Relaxed structures from a DFT study of interstitial C at the coincidence interface of Si-terminated NiSi2(111) with Ta-terminated WC-type TaN(0001)

They can include metastable forms and reference structures, such as a clean host or a free molecule. Learned potentials proposed many of the starting structures, and made any amorphous part.

A slab (CN36Ni35Si70Ta48), relaxed in r2SCAN with the first 45 atoms held:
190
Lattice="9.52 3.2978 0 -7.616 6.5957 0 0 0 37.73" pbc="T T F"
N -1.901 5.497 13.609
N 4.792 1.668 13.718
N -0.963 2.733 13.705
N 0.956 4.913 13.718
N -4.764 6.067 13.705
N 5.685 6.612 13.718
N 0.023 7.691 13.705
N 0.003 0 13.788
N 1.926 2.192 13.76
N 6.664 3.868 13.76
N 3.811 4.398 13.818
N 2.843 7.133 13.76
Ta -2.244 3.912 15.079
Ta -0.357 5.992 15.079
Ta -3.102 6.586 15.079
Ta 6.405 2.235 15.177
Ta 0.641 3.232 15.177
Ta 4.386 7.726 15.177
Ta -1.255 1.158 15.26
Ta 3.573 2.709 15.299
Ta 5.392 5.036 15.299
Ta 2.468 5.448 15.299
Ta -5.982 7.107 15.26
Ta 1.534 8.226 15.26
Si 0.003 0 17.331
Si 5.538 3.339 17.341
Si 2.03 3.431 17.341
Si 3.864 6.423 17.341
Si -1.952 3.1 17.37
Si -3.952 6.74 17.37
Si 0.2 6.652 17.37
Ni -1.901 5.497 17.716
Ni 0.037 2.179 18.001
Ni -5.744 5.477 18.001
Ni 0.003 8.835 18.001
Ni 3.757 2.242 18.319
Ni 5.705 5.429 18.319
Ni 1.97 5.522 18.319
Si -3.797 4.417 18.76
Si -0.018 4.395 18.76
Si -1.888 7.679 18.76
Si 1.878 1.1 18.882
Si 7.633 4.373 18.882
Si 1.921 7.72 18.882
Si 3.811 4.398 19.055
C 6.667 3.849 5.259
Ta -1.264 1.101 6.449
Ta -1.267 8.794 6.446
Ta 1.617 0.559 6.515
Ta 3.508 2.757 6.525
Ta 0.665 3.31 6.512
Ta -2.223 3.831 6.513
Ta -5.097 4.419 6.512
Ta 5.394 4.949 6.451
Ta 2.52 5.515 6.516
Ta -0.316 6.018 6.505
Ta -3.18 6.57 6.505
Ta 1.578 8.257 6.522
N 1.924 2.205 7.98
N -0.939 2.758 7.981
N -3.812 3.31 7.981
N 6.666 3.851 7.987
N 3.797 4.4 7.99
N 0.958 4.946 7.983
N -1.904 5.481 7.965
N -4.76 6.047 7.982
N -7.599 6.593 7.987
N 2.845 7.156 7.98
N 0.01 7.685 7.98
N -2.863 8.24 7.982
Ta 1.59 0.553 9.406
Ta -1.265 1.1 9.393
Ta 6.35 2.2 9.387
Ta 3.498 2.753 9.409
Ta 0.642 3.297 9.4
Ta -2.221 3.842 9.386
Ta -5.08 4.398 9.4
Ta 5.394 4.949 9.397
Ta 2.542 5.498 9.409
Ta -0.314 6.045 9.387
Ta -3.171 6.596 9.387
Ta 1.587 8.249 9.405
N 4.766 1.659 10.845
N -0.947 2.74 10.843
N 0.962 4.942 10.847
N -1.902 5.494 10.823
N -4.764 6.049 10.845
N 5.704 6.591 10.845
N 0.006 7.701 10.843
N 0.002 0.003 10.862
N 1.915 2.199 10.863
N 6.666 3.853 10.852
N 3.812 4.4 10.87
N 2.852 7.145 10.863
Ta 1.588 0.555 12.316
Ta 6.357 2.21 12.292
Ta 3.5 2.755 12.328
Ta 0.643 3.287 12.296
Ta -2.226 3.84 12.257
Ta 8.251 4.394 12.311
Ta 5.39 4.949 12.324
Ta 2.544 5.49 12.328
Ta -0.305 6.044 12.257
Ta -3.173 6.607 12.257
Ta 4.432 7.697 12.296
Ta 1.593 8.245 12.315
Si -1.899 5.498 20.215
Si 0.003 2.198 20.357
Si -5.708 5.501 20.358
Si 0.007 8.796 20.358
Si 3.804 2.223 20.546
Si 1.932 5.495 20.546
Si 5.701 5.48 20.546
Ni -3.796 4.441 21.149
Ni -0.036 4.384 21.15
Ni -1.866 7.669 21.148
Ni 1.875 1.081 21.218
Ni 7.653 4.38 21.219
Ni 1.908 7.735 21.22
Ni 3.812 4.398 21.387
Si 0.004 0.002 22.036
Si -1.915 3.302 21.97
Si 1.874 3.289 21.998
Si 5.742 3.275 21.999
Si -3.794 6.61 21.969
Si 0.01 6.582 21.97
Si 3.821 6.632 21.999
Si 1.896 1.09 23.549
Si -3.797 4.426 23.506
Si -0.018 4.393 23.506
Si 7.64 4.396 23.549
Si -1.88 7.681 23.506
Si 3.814 4.401 23.644
Si 1.905 7.717 23.55
Ni -1.916 3.301 24.312
Ni 1.877 3.292 24.329
Ni 5.742 3.279 24.329
Ni -3.796 6.616 24.312
Ni 0.014 6.585 24.312
Ni 3.82 6.632 24.33
Ni 0.005 0.005 24.374
Si -0.017 2.204 25.126
Si 3.808 2.207 25.105
Si -5.698 5.517 25.126
Si -1.901 5.501 25.101
Si 1.912 5.501 25.105
Si 5.713 5.496 25.105
Si 0.011 8.78 25.126
Si 0.004 0.005 26.685
Si -1.904 3.304 26.651
Si 1.895 3.3 26.663
Si 5.725 3.293 26.663
Si -3.801 6.604 26.65
Si 0.005 6.596 26.65
Si 3.815 6.613 26.664
Ni 3.808 2.206 27.435
Ni -1.901 5.501 27.433
Ni 1.911 5.502 27.435
Ni 5.715 5.497 27.435
Ni -0.007 2.207 27.456
Ni -5.7 5.509 27.456
Ni 0.006 8.787 27.456
Si 1.905 1.109 28.23
Si -3.801 4.4 28.226
Si 0.003 4.405 28.226
Si 3.811 4.401 28.222
Si 7.615 4.395 28.23
Si -1.904 7.696 28.226
Si 1.914 7.698 28.23
Si 0.003 2.201 29.817
Si 3.814 2.199 29.807
Si -5.701 5.501 29.817
Si -1.897 5.498 29.806
Si 1.911 5.498 29.807
Si 5.72 5.497 29.807
Si 0.008 8.791 29.817
Ni 1.91 1.104 30.514
Ni -3.798 4.397 30.509
Ni 0.007 4.402 30.509
Ni 3.815 4.399 30.506
Ni 7.62 4.396 30.514
Ni -1.9 7.695 30.509
Ni 1.914 7.696 30.513
Si 0.007 0.002 31.227
Si -1.895 3.299 31.226
Si 1.911 3.303 31.221
Si 5.716 3.298 31.221
Si -3.802 6.597 31.227
Si 0.007 6.599 31.226
Si 3.818 6.596 31.22

A slab (CN36Ni35Si70Ta48), relaxed in r2SCAN with the first 45 atoms held:
190
Lattice="9.52 3.2978 0 -7.616 6.5957 0 0 0 37.73" pbc="T T F"
N -1.901 5.497 13.609
N 4.792 1.668 13.718
N -0.963 2.733 13.705
N 0.956 4.913 13.718
N -4.764 6.067 13.705
N 5.685 6.612 13.718
N 0.023 7.691 13.705
N 0.003 0 13.788
N 1.926 2.192 13.76
N 6.664 3.868 13.76
N 3.811 4.398 13.818
N 2.843 7.133 13.76
Ta -2.244 3.912 15.079
Ta -0.357 5.992 15.079
Ta -3.102 6.586 15.079
Ta 6.405 2.235 15.177
Ta 0.641 3.232 15.177
Ta 4.386 7.726 15.177
Ta -1.255 1.158 15.26
Ta 3.573 2.709 15.299
Ta 5.392 5.036 15.299
Ta 2.468 5.448 15.299
Ta -5.982 7.107 15.26
Ta 1.534 8.226 15.26
Si 0.003 0 17.331
Si 5.538 3.339 17.341
Si 2.03 3.431 17.341
Si 3.864 6.423 17.341
Si -1.952 3.1 17.37
Si -3.952 6.74 17.37
Si 0.2 6.652 17.37
Ni -1.901 5.497 17.716
Ni 0.037 2.179 18.001
Ni -5.744 5.477 18.001
Ni 0.003 8.835 18.001
Ni 3.757 2.242 18.319
Ni 5.705 5.429 18.319
Ni 1.97 5.522 18.319
Si -3.797 4.417 18.76
Si -0.018 4.395 18.76
Si -1.888 7.679 18.76
Si 1.878 1.1 18.882
Si 7.633 4.373 18.882
Si 1.921 7.72 18.882
Si 3.811 4.398 19.055
C -3.488 4.943 5.345
Ta 1.546 0.589 6.513
Ta -1.27 1.1 6.518
Ta 3.491 2.747 6.52
Ta 0.638 3.302 6.516
Ta -2.185 3.82 6.454
Ta 5.386 4.89 6.515
Ta 2.547 5.497 6.52
Ta -0.257 6.067 6.504
Ta -3.164 6.639 6.454
Ta 4.405 7.684 6.462
Ta 1.594 8.249 6.518
Ta -1.265 8.792 6.515
N -1.895 5.5 7.945
N -0.004 0.008 7.984
N 4.767 1.675 7.981
N 1.901 2.205 7.984
N -0.931 2.732 7.981
N 6.664 3.84 7.983
N 3.811 4.388 7.986
N 0.968 4.95 7.979
N -4.765 6.052 7.954
N 5.711 6.588 7.955
N 2.837 7.138 7.986
N 0.014 7.7 7.978
Ta -1.269 1.099 9.41
Ta 6.352 2.199 9.404
Ta 3.492 2.749 9.414
Ta 0.639 3.299 9.404
Ta -2.221 3.847 9.373
Ta -5.076 4.398 9.386
Ta 5.396 4.95 9.407
Ta 2.546 5.495 9.414
Ta -0.315 6.046 9.384
Ta -3.172 6.598 9.372
Ta -6.025 7.145 9.403
Ta 1.592 8.248 9.41
N 4.764 1.657 10.843
N -0.949 2.744 10.841
N 0.963 4.943 10.846
N -1.904 5.496 10.811
N -4.761 6.047 10.835
N 5.707 6.596 10.837
N 0.009 7.7 10.844
N 0.003 0.002 10.863
N 1.911 2.197 10.86
N 6.665 3.853 10.86
N 3.812 4.397 10.871
N 2.857 7.144 10.857
Ta 1.588 0.554 12.315
Ta 6.357 2.209 12.298
Ta 3.499 2.754 12.33
Ta 0.642 3.287 12.298
Ta -2.226 3.841 12.253
Ta 8.251 4.395 12.317
Ta 5.39 4.95 12.328
Ta 2.544 5.49 12.33
Ta -0.305 6.044 12.257
Ta -3.173 6.606 12.253
Ta 4.434 7.697 12.292
Ta 1.594 8.245 12.317
Si -1.899 5.499 20.214
Si 0.003 2.199 20.357
Si -5.708 5.501 20.357
Si 0.007 8.797 20.357
Si 3.804 2.223 20.546
Si 1.932 5.496 20.546
Si 5.701 5.481 20.546
Ni -3.796 4.442 21.148
Ni -0.036 4.385 21.149
Ni -1.866 7.67 21.148
Ni 1.875 1.082 21.218
Ni 7.653 4.381 21.218
Ni 1.908 7.736 21.219
Ni 3.812 4.399 21.387
Si 0.004 0.003 22.034
Si -1.915 3.303 21.969
Si 1.874 3.29 21.997
Si 5.742 3.276 21.997
Si -3.794 6.611 21.968
Si 0.01 6.583 21.969
Si 3.821 6.633 21.998
Si 1.896 1.091 23.547
Si -3.797 4.427 23.505
Si -0.018 4.395 23.505
Si 7.64 4.398 23.548
Si -1.88 7.683 23.504
Si 1.905 7.718 23.549
Si 3.813 4.403 23.642
Ni -1.916 3.303 24.31
Ni 1.877 3.293 24.327
Ni 5.742 3.281 24.327
Ni -3.796 6.617 24.31
Ni 0.014 6.587 24.31
Ni 3.82 6.634 24.328
Ni 0.005 0.006 24.371
Si -0.017 2.206 25.124
Si 3.808 2.209 25.102
Si -5.698 5.519 25.124
Si -1.902 5.503 25.099
Si 1.912 5.502 25.103
Si 5.713 5.498 25.103
Si 0.011 8.782 25.124
Si -1.905 3.306 26.648
Si -3.802 6.606 26.648
Si 0.005 6.598 26.648
Si 0.003 0.007 26.683
Si 1.895 3.301 26.66
Si 5.724 3.295 26.66
Si 3.815 6.615 26.661
Ni 3.808 2.208 27.432
Ni -1.901 5.503 27.43
Ni 1.911 5.504 27.431
Ni 5.715 5.499 27.432
Ni -0.007 2.209 27.453
Ni -5.7 5.511 27.452
Ni 0.006 8.789 27.452
Si 1.905 1.112 28.227
Si -3.801 4.402 28.222
Si 0.002 4.407 28.223
Si 3.811 4.403 28.219
Si 7.615 4.397 28.227
Si -1.904 7.699 28.222
Si 1.914 7.701 28.226
Si 0.003 2.204 29.814
Si 3.814 2.201 29.803
Si -5.702 5.503 29.813
Si -1.897 5.5 29.802
Si 1.911 5.501 29.803
Si 5.72 5.499 29.803
Si 0.008 8.793 29.813
Ni 1.91 1.106 30.51
Ni -3.798 4.399 30.505
Ni 0.007 4.404 30.506
Ni 3.815 4.401 30.502
Ni 7.62 4.398 30.51
Ni -1.9 7.697 30.506
Ni 1.914 7.698 30.509
Si 0.007 0.004 31.222
Si -1.896 3.302 31.222
Si 1.911 3.306 31.218
Si 5.716 3.3 31.217
Si -3.802 6.599 31.222
Si 0.007 6.601 31.222
Si 3.818 6.598 31.216

A slab (CN36Ni35Si70Ta48), relaxed in r2SCAN with the first 45 atoms held:
190
Lattice="9.52 3.2978 0 -7.616 6.5957 0 0 0 37.73" pbc="T T F"
N -1.901 5.497 13.609
N 4.792 1.668 13.718
N -0.963 2.733 13.705
N 0.956 4.913 13.718
N -4.764 6.067 13.705
N 5.685 6.612 13.718
N 0.023 7.691 13.705
N 0.003 0 13.788
N 1.926 2.192 13.76
N 6.664 3.868 13.76
N 3.811 4.398 13.818
N 2.843 7.133 13.76
Ta -2.244 3.912 15.079
Ta -0.357 5.992 15.079
Ta -3.102 6.586 15.079
Ta 6.405 2.235 15.177
Ta 0.641 3.232 15.177
Ta 4.386 7.726 15.177
Ta -1.255 1.158 15.26
Ta 3.573 2.709 15.299
Ta 5.392 5.036 15.299
Ta 2.468 5.448 15.299
Ta -5.982 7.107 15.26
Ta 1.534 8.226 15.26
Si 0.003 0 17.331
Si 5.538 3.339 17.341
Si 2.03 3.431 17.341
Si 3.864 6.423 17.341
Si -1.952 3.1 17.37
Si -3.952 6.74 17.37
Si 0.2 6.652 17.37
Ni -1.901 5.497 17.716
Ni 0.037 2.179 18.001
Ni -5.744 5.477 18.001
Ni 0.003 8.835 18.001
Ni 3.757 2.242 18.319
Ni 5.705 5.429 18.319
Ni 1.97 5.522 18.319
Si -3.797 4.417 18.76
Si -0.018 4.395 18.76
Si -1.888 7.679 18.76
Si 1.878 1.1 18.882
Si 7.633 4.373 18.882
Si 1.921 7.72 18.882
Si 3.811 4.398 19.055
Ta 1.588 0.552 6.509
Ta -1.267 1.099 6.509
Ta 6.35 2.201 6.506
Ta 3.493 2.751 6.511
Ta 0.638 3.298 6.506
Ta -2.22 3.847 6.499
Ta -5.076 4.398 6.506
Ta 5.396 4.947 6.511
Ta 2.543 5.497 6.511
Ta -0.313 6.048 6.499
Ta -3.172 6.598 6.499
Ta 1.59 8.246 6.509
N 0.003 0.001 7.983
N 4.762 1.654 7.977
N 1.908 2.2 7.982
N -0.948 2.747 7.976
N 6.666 3.85 7.982
N 3.811 4.398 7.985
N 0.958 4.946 7.977
N -1.901 5.498 7.968
N -4.76 6.048 7.976
N 5.712 6.595 7.977
N 2.858 7.145 7.982
N 0.004 7.698 7.976
Ta 1.588 0.551 9.402
Ta -1.267 1.099 9.402
Ta 6.35 2.202 9.396
Ta 3.494 2.751 9.406
Ta 0.639 3.297 9.396
Ta -2.22 3.846 9.383
Ta -5.077 4.397 9.396
Ta 5.395 4.947 9.406
Ta 2.543 5.496 9.406
Ta -0.312 6.047 9.383
Ta -3.172 6.599 9.383
Ta 1.59 8.246 9.402
N 4.764 1.66 10.845
N -0.948 2.742 10.842
N 0.962 4.942 10.844
N -1.901 5.498 10.819
N -4.764 6.049 10.842
N 5.706 6.593 10.844
N 0.008 7.701 10.842
N 0.003 0.001 10.861
N 1.912 2.198 10.858
N 6.666 3.854 10.858
N 3.811 4.398 10.869
N 2.855 7.143 10.858
Ta 1.588 0.554 12.315
Ta 6.357 2.21 12.296
Ta 3.499 2.755 12.328
Ta 0.643 3.287 12.295
Ta -2.226 3.841 12.256
Ta 8.251 4.394 12.315
Ta 5.39 4.949 12.328
Ta 2.543 5.49 12.328
Ta -0.304 6.044 12.256
Ta -3.174 6.607 12.256
Ta 4.433 7.697 12.296
Ta 1.593 8.245 12.315
Si -1.905 5.494 20.218
Si 0 2.191 20.356
Si -5.714 5.502 20.359
Si -0.002 8.796 20.357
Si 3.804 2.221 20.546
Si 1.928 5.493 20.543
Si 5.701 5.483 20.546
Ni -0.04 4.374 21.135
Ni 1.876 1.082 21.224
Ni -3.806 4.441 21.157
Ni 7.649 4.379 21.232
Ni -1.87 7.663 21.156
Ni 1.895 7.736 21.207
Ni 3.814 4.402 21.376
Si -1.921 3.304 21.969
Si 1.877 3.293 21.99
Si 5.734 3.27 21.998
Si -7.612 6.594 22.034
Si -3.798 6.608 21.982
Si 0.008 6.567 21.961
Si 3.805 6.633 21.991
Si -3.815 4.424 23.516
Si -0.018 4.371 23.491
Si -1.883 7.664 23.512
Si 1.884 7.713 23.535
Si 1.901 1.093 23.557
Si 3.818 4.407 23.63
Si 7.635 4.39 23.567
Ni -1.928 3.305 24.313
Ni 1.899 3.308 24.311
Ni 5.731 3.264 24.329
Ni 0.012 6.543 24.291
Ni -3.8 6.61 24.33
Ni 3.78 6.64 24.311
Ni -7.606 6.593 24.372
Si 0.003 2.217 25.081
Si 3.796 2.2 25.127
Si -5.697 5.508 25.149
Si -1.907 5.503 25.124
Si 1.907 5.495 25.148
Si 5.678 5.504 25.059
Si 0.01 8.741 25.078
Si -1.915 3.325 26.648
Si 0.001 6.548 26.646
Si 1.923 3.318 26.664
Si 5.693 3.268 26.658
Si -7.591 6.584 26.681
Si -3.808 6.598 26.685
Si 3.771 6.625 26.663
Ni 5.648 5.519 27.345
Ni 0.039 2.239 27.369
Ni 0.004 8.715 27.365
Ni 3.79 2.193 27.468
Ni -5.695 5.498 27.489
Ni -1.908 5.507 27.467
Ni 1.903 5.498 27.514
Si 7.606 4.39 27.898
Si 1.886 1.099 28.287
Si -3.798 4.388 28.282
Si -0.014 4.396 28.294
Si 3.811 4.389 28.29
Si -1.912 7.705 28.283
Si 1.907 7.705 28.297
Si 0.022 2.214 29.736
Si 5.679 5.507 29.721
Si -0.003 8.751 29.732
Si 3.761 2.186 29.876
Si -5.681 5.462 29.884
Si -1.894 5.537 29.873
Si 1.9 5.494 29.915
Ni 7.608 4.389 30.006
Ni 1.824 1.062 30.594
Ni -3.74 4.342 30.589
Ni -0.026 4.351 30.603
Ni 3.855 4.398 30.599
Ni 1.875 7.734 30.606
Ni -1.905 7.775 30.591
Si 1.912 3.276 31.301
Si -3.813 6.591 31.301
Si -0.03 6.595 31.306
Si 3.819 6.612 31.3
Si -1.903 2.948 31.396
Si 5.997 3.472 31.398
Si 9.212 3.459 31.398
C 7.607 4.392 32.019

A slab (CN36Ni35Si70Ta48), relaxed in r2SCAN with the first 45 atoms held:
190
Lattice="9.52 3.2978 0 -7.616 6.5957 0 0 0 37.73" pbc="T T F"
N -1.901 5.497 13.609
N 4.792 1.668 13.718
N -0.963 2.733 13.705
N 0.956 4.913 13.718
N -4.764 6.067 13.705
N 5.685 6.612 13.718
N 0.023 7.691 13.705
N 0.003 0 13.788
N 1.926 2.192 13.76
N 6.664 3.868 13.76
N 3.811 4.398 13.818
N 2.843 7.133 13.76
Ta -2.244 3.912 15.079
Ta -0.357 5.992 15.079
Ta -3.102 6.586 15.079
Ta 6.405 2.235 15.177
Ta 0.641 3.232 15.177
Ta 4.386 7.726 15.177
Ta -1.255 1.158 15.26
Ta 3.573 2.709 15.299
Ta 5.392 5.036 15.299
Ta 2.468 5.448 15.299
Ta -5.982 7.107 15.26
Ta 1.534 8.226 15.26
Si 0.003 0 17.331
Si 5.538 3.339 17.341
Si 2.03 3.431 17.341
Si 3.864 6.423 17.341
Si -1.952 3.1 17.37
Si -3.952 6.74 17.37
Si 0.2 6.652 17.37
Ni -1.901 5.497 17.716
Ni 0.037 2.179 18.001
Ni -5.744 5.477 18.001
Ni 0.003 8.835 18.001
Ni 3.757 2.242 18.319
Ni 5.705 5.429 18.319
Ni 1.97 5.522 18.319
Si -3.797 4.417 18.76
Si -0.018 4.395 18.76
Si -1.888 7.679 18.76
Si 1.878 1.1 18.882
Si 7.633 4.373 18.882
Si 1.921 7.72 18.882
Si 3.811 4.398 19.055
Ta 0.287 6.284 4.945
N -1.449 6.782 5.458
Ta 1.564 0.585 6.521
Ta 3.469 2.778 6.527
Ta 0.669 3.411 6.542
Ta -2.232 3.906 6.531
Ta -5.058 4.421 6.505
Ta 8.252 4.385 6.514
Ta 5.408 4.933 6.513
Ta 2.513 5.495 6.55
Ta -3.182 6.618 6.496
Ta 1.571 8.215 6.529
Ta -1.176 8.674 6.5
N 0.005 0.036 7.987
N 4.754 1.661 7.973
N 1.909 2.204 7.985
N -0.951 2.748 7.976
N 6.678 3.856 7.968
N 3.837 4.385 7.997
C -2.01 5.464 7.968
N -4.806 6.042 7.975
N 5.703 6.575 7.964
N 2.855 7.142 8.001
N 0.025 7.783 8.046
N 1.042 4.886 8.053
Ta -0.314 6.043 9.281
Ta 1.582 0.553 9.41
Ta -1.266 1.107 9.407
Ta 6.354 2.208 9.397
Ta 3.502 2.747 9.416
Ta 0.645 3.294 9.409
Ta -2.228 3.845 9.376
Ta 5.398 4.942 9.409
Ta 2.55 5.489 9.42
Ta -3.183 6.592 9.37
Ta 4.432 7.692 9.401
Ta 1.584 8.257 9.412
N 0.961 4.94 10.846
N -1.899 5.499 10.81
N 0.004 7.701 10.839
N 0.002 0.004 10.872
N 4.769 1.664 10.859
N 1.915 2.195 10.87
N -0.944 2.74 10.86
N 6.666 3.855 10.865
N 3.814 4.396 10.88
N -4.771 6.044 10.852
N 5.698 6.591 10.854
N 2.852 7.144 10.872
Ta -0.308 6.044 12.231
Ta 1.588 0.553 12.318
Ta -1.269 1.098 12.317
Ta 6.358 2.209 12.293
Ta 3.501 2.753 12.33
Ta 0.643 3.288 12.297
Ta -2.225 3.842 12.252
Ta 5.39 4.95 12.329
Ta 2.541 5.489 12.328
Ta -3.172 6.606 12.25
Ta 4.431 7.696 12.297
Ta 1.591 8.244 12.314
Si -1.899 5.499 20.215
Si 0.003 2.199 20.357
Si -5.709 5.501 20.357
Si 0.007 8.797 20.358
Si 3.804 2.223 20.546
Si 1.932 5.495 20.546
Si 5.701 5.481 20.546
Ni -3.796 4.442 21.148
Ni -0.036 4.384 21.149
Ni -1.866 7.67 21.148
Ni 1.875 1.082 21.218
Ni 7.653 4.381 21.219
Ni 1.908 7.735 21.219
Ni 3.812 4.399 21.387
Si 0.004 0.003 22.035
Si -1.916 3.303 21.97
Si 1.874 3.29 21.998
Si 5.742 3.275 21.998
Si -3.794 6.61 21.968
Si 0.01 6.583 21.969
Si 3.821 6.632 21.998
Si 1.896 1.091 23.548
Si -3.797 4.426 23.505
Si -0.018 4.394 23.506
Si 7.64 4.397 23.548
Si -1.88 7.682 23.505
Si 1.905 7.718 23.549
Si 3.813 4.402 23.643
Ni -1.917 3.302 24.311
Ni 1.877 3.292 24.328
Ni 5.742 3.28 24.328
Ni -3.796 6.616 24.311
Ni 0.014 6.586 24.311
Ni 3.819 6.633 24.328
Ni 0.004 0.006 24.372
Si -0.017 2.206 25.125
Si 3.808 2.208 25.103
Si -5.698 5.518 25.125
Si -1.902 5.502 25.099
Si 1.912 5.502 25.104
Si 5.713 5.497 25.104
Si 0.011 8.782 25.125
Si -1.905 3.305 26.649
Si -3.802 6.605 26.648
Si 0.004 6.597 26.648
Si 0.003 0.006 26.683
Si 1.895 3.301 26.662
Si 5.724 3.294 26.661
Si 3.815 6.614 26.662
Ni 3.808 2.207 27.433
Ni -1.901 5.502 27.431
Ni 1.911 5.504 27.433
Ni 5.715 5.498 27.433
Ni -0.008 2.208 27.454
Ni -5.7 5.51 27.454
Ni 0.006 8.788 27.454
Si 1.904 1.111 28.228
Si -3.801 4.401 28.224
Si 0.002 4.407 28.224
Si 3.811 4.402 28.22
Si 7.615 4.397 28.228
Si -1.904 7.698 28.224
Si 1.914 7.7 28.227
Si 0.003 2.203 29.815
Si 3.814 2.201 29.805
Si -5.702 5.502 29.814
Si -1.897 5.499 29.803
Si 1.911 5.5 29.804
Si 5.72 5.498 29.804
Si 0.008 8.792 29.815
Ni 1.909 1.105 30.512
Ni -3.799 4.398 30.507
Ni 0.007 4.403 30.507
Ni 3.814 4.4 30.504
Ni 7.62 4.397 30.512
Ni -1.901 7.696 30.507
Ni 1.914 7.697 30.511
Si 0.007 0.003 31.224
Si -1.896 3.301 31.223
Si 1.911 3.305 31.219
Si 5.716 3.299 31.218
Si -3.802 6.598 31.224
Si 0.006 6.601 31.223
Si 3.818 6.598 31.218
